Relaxed crystal structures

RhCu2Al7 (P4/mnc), relaxed in r2SCAN:
{"group": "P4/mnc", "cell": {"a": 6.373, "c": 14.751}, "sites": [["Rh", "4e", 0, 0, 0.2024], ["Cu", "8h", 0.2317, 0.4055, 0], ["Al", "4e", 0, 0, 0.3726], ["Al", "8g", 0.351, 0.851, 0.25], ["Al", "16i", 0.0864, 0.699, 0.0973]]}

RhCu2Ga7 (P4/mnc), relaxed in r2SCAN:
{"group": "P4/mnc", "cell": {"a": 6.392, "c": 14.986}, "sites": [["Rh", "4e", 0, 0, 0.2039], ["Cu", "8h", 0.2354, 0.4067, 0], ["Ga", "4e", 0, 0, 0.372], ["Ga", "8g", 0.3571, 0.8571, 0.25], ["Ga", "16i", 0.0814, 0.6997, 0.0952]]}

IrCu2Al7 (P4/mnc), relaxed in r2SCAN:
{"group": "P4/mnc", "cell": {"a": 6.395, "c": 14.735}, "sites": [["Ir", "4e", 0, 0, 0.2023], ["Cu", "8h", 0.2333, 0.4045, 0], ["Al", "4e", 0, 0, 0.3731], ["Al", "8g", 0.3522, 0.8522, 0.25], ["Al", "16i", 0.0846, 0.6986, 0.0964]]}

IrCu2Ga7 (P4/mnc), relaxed in r2SCAN:
{"group": "P4/mnc", "cell": {"a": 6.409, "c": 14.969}, "sites": [["Ir", "4e", 0, 0, 0.2037], ["Cu", "8h", 0.2371, 0.4055, 0], ["Ga", "4e", 0, 0, 0.3724], ["Ga", "8g", 0.3584, 0.8584, 0.25], ["Ga", "16i", 0.0801, 0.6989, 0.0942]]}

RuCu2Al7 (P4/mnc), relaxed in r2SCAN:
{"group": "P4/mnc", "cell": {"a": 6.393, "c": 14.756}, "sites": [["Ru", "4e", 0, 0, 0.2005], ["Cu", "8h", 0.2323, 0.4119, 0], ["Al", "4e", 0, 0, 0.3702], ["Al", "8g", 0.3434, 0.8434, 0.25], ["Al", "16i", 0.0854, 0.7012, 0.0977]]}

RuCu2Ga7 (P4/mnc), relaxed in r2SCAN:
{"group": "P4/mnc", "cell": {"a": 6.41, "c": 14.917}, "sites": [["Ru", "4e", 0, 0, 0.2011], ["Cu", "8h", 0.2328, 0.4175, 0], ["Ga", "4e", 0, 0, 0.3699], ["Ga", "8g", 0.3483, 0.8483, 0.25], ["Ga", "16i", 0.0829, 0.7018, 0.0959]]}
